Relaxed crystal structures

In5Ge3 (I4/mmm), relaxed in r2SCAN:
{"group": "I4/mmm", "cell": {"a": 3.932, "c": 26.333}, "sites": [["In", "2a", 0, 0, 0], ["In", "4e", 0, 0, 0.225], ["In", "4e", 0, 0, 0.3946], ["Ge", "2b", 0, 0, 0.5], ["Ge", "4e", 0, 0, 0.1231]]}

In5Ge3 (P-4m2), relaxed in r2SCAN:
{"group": "P-4m2", "cell": {"a": 4.02, "c": 112.561}, "sites": [["Ge", "1a", 0, 0, 0], ["Ge", "2g", 0, 0.5, 0.0126], ["Ge", "2f", 0.5, 0.5, 0.0252], ["Ge", "2g", 0.5, 0, 0.0378], ["Ge", "2e", 0, 0, 0.0504], ["Ge", "2g", 0, 0.5, 0.0629], ["Ge", "2f", 0.5, 0.5, 0.0755], ["Ge", "2g", 0.5, 0, 0.0881], ["Ge", "2e", 0, 0, 0.1007], ["Ge", "2g", 0, 0.5, 0.1133], ["Ge", "2f", 0.5, 0.5, 0.1259], ["Ge", "2g", 0.5, 0, 0.1385], ["Ge", "2e", 0, 0, 0.1513], ["Ge", "2g", 0, 0.5, 0.1639], ["In", "2f", 0.5, 0.5, 0.1797], ["In", "2e", 0, 0, 0.1927], ["In", "2f", 0.5, 0.5, 0.2076], ["In", "2e", 0, 0, 0.2216], ["In", "2f", 0.5, 0.5, 0.2369], ["In", "2e", 0, 0, 0.2515], ["In", "2f", 0.5, 0.5, 0.2664], ["In", "2e", 0, 0, 0.2808], ["In", "2f", 0.5, 0.5, 0.2955], ["In", "2e", 0, 0, 0.31], ["In", "2f", 0.5, 0.5, 0.3245], ["In", "2e", 0, 0, 0.3391], ["In", "2f", 0.5, 0.5, 0.3538], ["In", "2e", 0, 0, 0.3684], ["In", "2f", 0.5, 0.5, 0.383], ["In", "2e", 0, 0, 0.3977], ["In", "2f", 0.5, 0.5, 0.4123], ["In", "2e", 0, 0, 0.4269], ["In", "2f", 0.5, 0.5, 0.4415], ["In", "2e", 0, 0, 0.4561], ["In", "2f", 0.5, 0.5, 0.4707], ["In", "2e", 0, 0, 0.4853], ["In", "1c", 0.5, 0.5, 0.5]]}

In5Ge3 (P21/c), relaxed in r2SCAN:
{"group": "P2_1/c", "cell": {"a": 59.546, "b": 4.022, "c": 6.845, "beta": 85.84}, "sites": [["Ge", "4e", 0.0207, -0.001, -0.0128], ["Ge", "4e", 0.0347, 0.0017, 0.3136], ["Ge", "4e", 0.0761, 0.0054, 0.2879], ["Ge", "4e", 0.0901, -0.007, 0.6143], ["Ge", "4e", 0.1315, -0.009, 0.5894], ["Ge", "4e", 0.146, 0.0126, -0.0851], ["In", "4e", 0.1898, 0.1988, -0.1165], ["In", "4e", 0.2197, 0.7502, 0.1148], ["In", "4e", 0.2589, 0.2514, 0.0895], ["In", "4e", 0.2899, 0.7472, 0.3277], ["In", "4e", 0.3223, 0.2482, 0.0817], ["In", "4e", 0.354, 0.7518, 0.3313], ["In", "4e", 0.3861, 0.2504, 0.0822], ["In", "4e", 0.4187, 0.7491, 0.3393], ["In", "4e", 0.4512, 0.2501, 0.1031], ["In", "4e", 0.4839, 0.7492, 0.3686]]}

In5Ge3 (P-3), relaxed in r2SCAN:
{"group": "P-3", "cell": {"a": 6.997, "c": 48.31}, "sites": [["Ge", "6g", 0.3325, -0.0004, 0.0084], ["Ge", "6g", 0.3316, -0.0005, 0.0594], ["Ge", "2c", 0, 0, 0.0773], ["Ge", "2d", "1/3", "2/3", 0.0757], ["Ge", "2d", "2/3", "1/3", 0.0752], ["Ge", "2c", 0, 0, 0.1291], ["Ge", "2d", "1/3", "2/3", 0.1265], ["Ge", "2d", "2/3", "1/3", 0.1258], ["Ge", "6g", 0.6605, -0.0002, 0.1441], ["In", "6g", 0.6124, 0.0525, 0.1981], ["In", "2d", "1/3", "2/3", 0.2355], ["In", "6g", 0.7878, 0.7114, 0.2443], ["In", "2d", "2/3", "1/3", 0.2878], ["In", "6g", 0.222, 0.3571, 0.2951], ["In", "2c", 0, 0, 0.3437], ["In", "6g", 0.4732, 0.0203, 0.3451], ["In", "2d", "1/3", "2/3", 0.3943], ["In", "6g", 0.8601, 0.6701, 0.3971], ["In", "2d", "2/3", "1/3", 0.4482], ["In", "6g", 0.1541, 0.3359, 0.4483], ["In", "1b", 0, 0, 0.5], ["In", "3f", 0.5, 0, 0.5]]}

In5Ge3 (I4/mcm), relaxed in r2SCAN:
{"group": "I4/mcm", "cell": {"a": 6.979, "c": 16.008}, "sites": [["In", "4c", 0, 0, 0], ["In", "16l", 0.1673, 0.6673, 0.1548], ["Ge", "4a", 0, 0, 0.25], ["Ge", "8h", 0.3716, 0.8716, 0]]}

In5Ge3 (P-3m1), relaxed in r2SCAN:
{"group": "P-3m1", "cell": {"a": 3.943, "c": 154.76}, "sites": [["Ge", "2d", "1/3", "2/3", 0.0027], ["Ge", "2d", "1/3", "2/3", 0.0186], ["Ge", "2c", 0, 0, 0.024], ["Ge", "2c", 0, 0, 0.0399], ["Ge", "2d", "2/3", "1/3", 0.0453], ["Ge", "2d", "2/3", "1/3", 0.0612], ["Ge", "2d", "1/3", "2/3", 0.0666], ["Ge", "2d", "1/3", "2/3", 0.0825], ["Ge", "2c", 0, 0, 0.088], ["Ge", "2c", 0, 0, 0.1038], ["Ge", "2d", "2/3", "1/3", 0.1093], ["Ge", "2d", "2/3", "1/3", 0.1251], ["Ge", "2d", "1/3", "2/3", 0.1306], ["Ge", "2d", "1/3", "2/3", 0.1466], ["Ge", "2d", "2/3", "1/3", 0.1522], ["In", "2d", "2/3", "1/3", 0.1693], ["In", "2d", "1/3", "2/3", 0.1821], ["In", "2c", 0, 0, 0.1956], ["In", "2d", "2/3", "1/3", 0.2092], ["In", "2d", "1/3", "2/3", 0.2227], ["In", "2c", 0, 0, 0.2363], ["In", "2d", "2/3", "1/3", 0.2498], ["In", "2d", "1/3", "2/3", 0.2634], ["In", "2c", 0, 0, 0.2769], ["In", "2d", "2/3", "1/3", 0.2903], ["In", "2d", "1/3", "2/3", 0.3039], ["In", "2c", 0, 0, 0.3174], ["In", "2d", "2/3", "1/3", 0.3309], ["In", "2d", "1/3", "2/3", 0.3444], ["In", "2c", 0, 0, 0.358], ["In", "2d", "2/3", "1/3", 0.3715], ["In", "2d", "1/3", "2/3", 0.385], ["In", "2c", 0, 0, 0.3986], ["In", "2d", "2/3", "1/3", 0.4121], ["In", "2d", "1/3", "2/3", 0.4256], ["In", "2c", 0, 0, 0.4391], ["In", "2d", "2/3", "1/3", 0.4527], ["In", "2d", "1/3", "2/3", 0.4662], ["In", "2c", 0, 0, 0.4797], ["In", "2d", "2/3", "1/3", 0.4932]]}

In5Ge3 (P-3m1), relaxed in PBEsol:
{"group": "P-3m1", "cell": {"a": 3.914, "c": 154.38}, "sites": [["Ge", "2d", "1/3", "2/3", 0.0028], ["Ge", "2d", "1/3", "2/3", 0.0187], ["Ge", "2c", 0, 0, 0.0242], ["Ge", "2c", 0, 0, 0.0401], ["Ge", "2d", "2/3", "1/3", 0.0457], ["Ge", "2d", "2/3", "1/3", 0.0615], ["Ge", "2d", "1/3", "2/3", 0.0671], ["Ge", "2d", "1/3", "2/3", 0.083], ["Ge", "2c", 0, 0, 0.0886], ["Ge", "2c", 0, 0, 0.1044], ["Ge", "2d", "2/3", "1/3", 0.11], ["Ge", "2d", "2/3", "1/3", 0.1259], ["Ge", "2d", "1/3", "2/3", 0.1315], ["Ge", "2d", "1/3", "2/3", 0.1475], ["Ge", "2d", "2/3", "1/3", 0.1532], ["In", "2d", "2/3", "1/3", 0.1704], ["In", "2d", "1/3", "2/3", 0.1832], ["In", "2c", 0, 0, 0.1967], ["In", "2d", "2/3", "1/3", 0.2103], ["In", "2d", "1/3", "2/3", 0.2237], ["In", "2c", 0, 0, 0.2372], ["In", "2d", "2/3", "1/3", 0.2507], ["In", "2d", "1/3", "2/3", 0.2642], ["In", "2c", 0, 0, 0.2777], ["In", "2d", "2/3", "1/3", 0.2911], ["In", "2d", "1/3", "2/3", 0.3046], ["In", "2c", 0, 0, 0.318], ["In", "2d", "2/3", "1/3", 0.3315], ["In", "2d", "1/3", "2/3", 0.345], ["In", "2c", 0, 0, 0.3585], ["In", "2d", "2/3", "1/3", 0.372], ["In", "2d", "1/3", "2/3", 0.3855], ["In", "2c", 0, 0, 0.3989], ["In", "2d", "2/3", "1/3", 0.4124], ["In", "2d", "1/3", "2/3", 0.4259], ["In", "2c", 0, 0, 0.4394], ["In", "2d", "2/3", "1/3", 0.4528], ["In", "2d", "1/3", "2/3", 0.4663], ["In", "2c", 0, 0, 0.4798], ["In", "2d", "2/3", "1/3", 0.4933]]}

In5Ge3 (P-4m2), relaxed in PBEsol:
{"group": "P-4m2", "cell": {"a": 3.989, "c": 112.404}, "sites": [["Ge", "1a", 0, 0, 0], ["Ge", "2g", 0, 0.5, 0.0127], ["Ge", "2f", 0.5, 0.5, 0.0254], ["Ge", "2g", 0.5, 0, 0.038], ["Ge", "2e", 0, 0, 0.0507], ["Ge", "2g", 0, 0.5, 0.0634], ["Ge", "2f", 0.5, 0.5, 0.0761], ["Ge", "2g", 0.5, 0, 0.0888], ["Ge", "2e", 0, 0, 0.1015], ["Ge", "2g", 0, 0.5, 0.1142], ["Ge", "2f", 0.5, 0.5, 0.1269], ["Ge", "2g", 0.5, 0, 0.1396], ["Ge", "2e", 0, 0, 0.1524], ["Ge", "2g", 0, 0.5, 0.1652], ["In", "2f", 0.5, 0.5, 0.1813], ["In", "2e", 0, 0, 0.1941], ["In", "2f", 0.5, 0.5, 0.2091], ["In", "2e", 0, 0, 0.2231], ["In", "2f", 0.5, 0.5, 0.2381], ["In", "2e", 0, 0, 0.2526], ["In", "2f", 0.5, 0.5, 0.2674], ["In", "2e", 0, 0, 0.2818], ["In", "2f", 0.5, 0.5, 0.2963], ["In", "2e", 0, 0, 0.3108], ["In", "2f", 0.5, 0.5, 0.3253], ["In", "2e", 0, 0, 0.3399], ["In", "2f", 0.5, 0.5, 0.3544], ["In", "2e", 0, 0, 0.369], ["In", "2f", 0.5, 0.5, 0.3836], ["In", "2e", 0, 0, 0.3981], ["In", "2f", 0.5, 0.5, 0.4127], ["In", "2e", 0, 0, 0.4272], ["In", "2f", 0.5, 0.5, 0.4418], ["In", "2e", 0, 0, 0.4563], ["In", "2f", 0.5, 0.5, 0.4709], ["In", "2e", 0, 0, 0.4854], ["In", "1c", 0.5, 0.5, 0.5]]}

In5Ge3 (P21/m), relaxed in r2SCAN:
{"group": "P2_1/m", "cell": {"a": 62.502, "b": 3.93, "c": 6.774, "beta": 86.57}, "sites": [["Ge", "2e", 0.0199, 0.25, 0.2389], ["Ge", "2e", 0.0194, 0.75, 0.7396], ["Ge", "2e", 0.0333, 0.25, 0.5668], ["Ge", "2e", 0.0336, 0.75, 0.0642], ["Ge", "2e", 0.0726, 0.25, 0.5456], ["Ge", "2e", 0.0729, 0.75, 0.0422], ["Ge", "2e", 0.0871, 0.25, 0.8699], ["Ge", "2e", 0.0861, 0.75, 0.3705], ["Ge", "2e", 0.1266, 0.25, 0.8509], ["Ge", "2e", 0.1252, 0.75, 0.3496], ["Ge", "2e", 0.1399, 0.25, 0.18], ["Ge", "2e", 0.1399, 0.75, 0.6732], ["In", "2e", 0.1828, 0.25, 0.1974], ["In", "2e", 0.1818, 0.75, 0.5767], ["In", "2e", 0.2191, 0.25, 0.5111], ["In", "2e", 0.2091, 0.75, 0.9363], ["In", "2e", 0.2508, 0.25, 0.8415], ["In", "2e", 0.2453, 0.75, 0.2374], ["In", "2e", 0.2851, 0.25, 0.167], ["In", "2e", 0.2781, 0.75, 0.5721], ["In", "2e", 0.3186, 0.25, 0.4957], ["In", "2e", 0.3117, 0.75, 0.8952], ["In", "2e", 0.3527, 0.25, 0.824], ["In", "2e", 0.3457, 0.75, 0.2204], ["In", "2e", 0.3863, 0.25, 0.1531], ["In", "2e", 0.3788, 0.75, 0.5482], ["In", "2e", 0.4198, 0.25, 0.4818], ["In", "2e", 0.4125, 0.75, 0.8749], ["In", "2e", 0.4533, 0.25, 0.8106], ["In", "2e", 0.4459, 0.75, 0.205], ["In", "2e", 0.4869, 0.25, 0.1396], ["In", "2e", 0.4795, 0.75, 0.5339]]}

In5Ge3 (P3m1), relaxed in r2SCAN:
{"group": "P3m1", "cell": {"a": 3.944, "c": 154.721}, "sites": [["Ge", "1a", 0, 0, 0], ["Ge", "1b", "1/3", "2/3", 0.0055], ["Ge", "1b", "1/3", "2/3", 0.0214], ["Ge", "1c", "2/3", "1/3", 0.0269], ["Ge", "1c", "2/3", "1/3", 0.0427], ["Ge", "1a", 0, 0, 0.0482], ["Ge", "1a", 0, 0, 0.0641], ["Ge", "1b", "1/3", "2/3", 0.0695], ["Ge", "1b", "1/3", "2/3", 0.0854], ["Ge", "1c", "2/3", "1/3", 0.0909], ["Ge", "1c", "2/3", "1/3", 0.1067], ["Ge", "1a", 0, 0, 0.1122], ["Ge", "1a", 0, 0, 0.128], ["Ge", "1b", "1/3", "2/3", 0.1335], ["Ge", "1b", "1/3", "2/3", 0.1493], ["Ge", "1c", "2/3", "1/3", 0.1548], ["Ge", "1c", "2/3", "1/3", 0.1706], ["Ge", "1a", 0, 0, 0.1761], ["Ge", "1a", 0, 0, 0.1919], ["Ge", "1b", "1/3", "2/3", 0.1974], ["Ge", "1b", "1/3", "2/3", 0.2133], ["Ge", "1c", "2/3", "1/3", 0.2187], ["Ge", "1c", "2/3", "1/3", 0.2346], ["Ge", "1a", 0, 0, 0.24], ["Ge", "1a", 0, 0, 0.2559], ["Ge", "1b", "1/3", "2/3", 0.2614], ["Ge", "1b", "1/3", "2/3", 0.2772], ["Ge", "1c", "2/3", "1/3", 0.2827], ["Ge", "1c", "2/3", "1/3", 0.2987], ["Ge", "1b", "1/3", "2/3", 0.3042], ["In", "1b", "1/3", "2/3", 0.3214], ["In", "1a", 0, 0, 0.3342], ["In", "1c", "2/3", "1/3", 0.3478], ["In", "1b", "1/3", "2/3", 0.3613], ["In", "1a", 0, 0, 0.3748], ["In", "1c", "2/3", "1/3", 0.3884], ["In", "1b", "1/3", "2/3", 0.4019], ["In", "1a", 0, 0, 0.4155], ["In", "1c", "2/3", "1/3", 0.429], ["In", "1b", "1/3", "2/3", 0.4424], ["In", "1a", 0, 0, 0.456], ["In", "1c", "2/3", "1/3", 0.4695], ["In", "1b", "1/3", "2/3", 0.483], ["In", "1a", 0, 0, 0.4966], ["In", "1c", "2/3", "1/3", 0.5101], ["In", "1b", "1/3", "2/3", 0.5236], ["In", "1a", 0, 0, 0.5371], ["In", "1c", "2/3", "1/3", 0.5507], ["In", "1b", "1/3", "2/3", 0.5642], ["In", "1a", 0, 0, 0.5777], ["In", "1c", "2/3", "1/3", 0.5913], ["In", "1b", "1/3", "2/3", 0.6048], ["In", "1a", 0, 0, 0.6183], ["In", "1c", "2/3", "1/3", 0.6318], ["In", "1b", "1/3", "2/3", 0.6454], ["In", "1a", 0, 0, 0.6589], ["In", "1c", "2/3", "1/3", 0.6724], ["In", "1b", "1/3", "2/3", 0.6859], ["In", "1a", 0, 0, 0.6995], ["In", "1c", "2/3", "1/3", 0.713], ["In", "1b", "1/3", "2/3", 0.7265], ["In", "1a", 0, 0, 0.74], ["In", "1c", "2/3", "1/3", 0.7536], ["In", "1b", "1/3", "2/3", 0.7671], ["In", "1a", 0, 0, 0.7806], ["In", "1c", "2/3", "1/3", 0.7941], ["In", "1b", "1/3", "2/3", 0.8077], ["In", "1a", 0, 0, 0.8212], ["In", "1c", "2/3", "1/3", 0.8347], ["In", "1b", "1/3", "2/3", 0.8482], ["In", "1a", 0, 0, 0.8618], ["In", "1c", "2/3", "1/3", 0.8753], ["In", "1b", "1/3", "2/3", 0.8888], ["In", "1a", 0, 0, 0.9023], ["In", "1c", "2/3", "1/3", 0.9158], ["In", "1b", "1/3", "2/3", 0.9294], ["In", "1a", 0, 0, 0.9429], ["In", "1c", "2/3", "1/3", 0.9565], ["In", "1b", "1/3", "2/3", 0.9701], ["In", "1a", 0, 0, 0.9828]]}

In5Ge3 (P-1), relaxed in r2SCAN:
{"group": "P-1", "cell": {"a": 6.964, "b": 6.903, "c": 30.325, "alpha": 94.56, "beta": 86.89, "gamma": 60.01}, "sites": [["In", "2i", -0.0325, 0.5036, 0.0688], ["In", "2i", 0.0713, 0.2389, 0.8418], ["In", "2i", 0.0976, 0.0014, 0.9294], ["In", "2i", 0.0652, -0.0158, 0.2307], ["In", "2i", 0.0479, 0.7419, 0.8503], ["In", "2i", 0.1492, 0.2468, 0.7108], ["In", "2i", 0.2438, 0.6438, 0.9982], ["In", "2i", 0.2643, 0.4536, 0.2336], ["In", "2i", 0.3482, 0.072, 0.289], ["In", "2i", 0.348, 0.7158, 0.7096], ["In", "2i", 0.381, 0.3974, 0.7751], ["In", "2i", 0.4322, 0.024, 0.1698], ["In", "2i", 0.4498, 0.4375, 0.135], ["In", "2i", 0.4275, 0.7967, 0.0784], ["In", "2i", 0.4474, 0.1787, 0.0398], ["Ge", "2i", 0.106, 0.2397, 0.6235], ["Ge", "2i", 0.1135, 0.5597, 0.5956], ["Ge", "2i", 0.1572, 0.511, 0.5136], ["Ge", "2i", 0.1728, 0.8256, 0.4845], ["Ge", "2i", 0.2184, 0.7738, 0.4016], ["Ge", "2i", 0.238, 0.0943, 0.3765], ["Ge", "2i", 0.4288, 0.5797, 0.6229], ["Ge", "2i", 0.4487, 0.8892, 0.593], ["Ge", "2i", 0.4923, 0.8392, 0.5119]]}
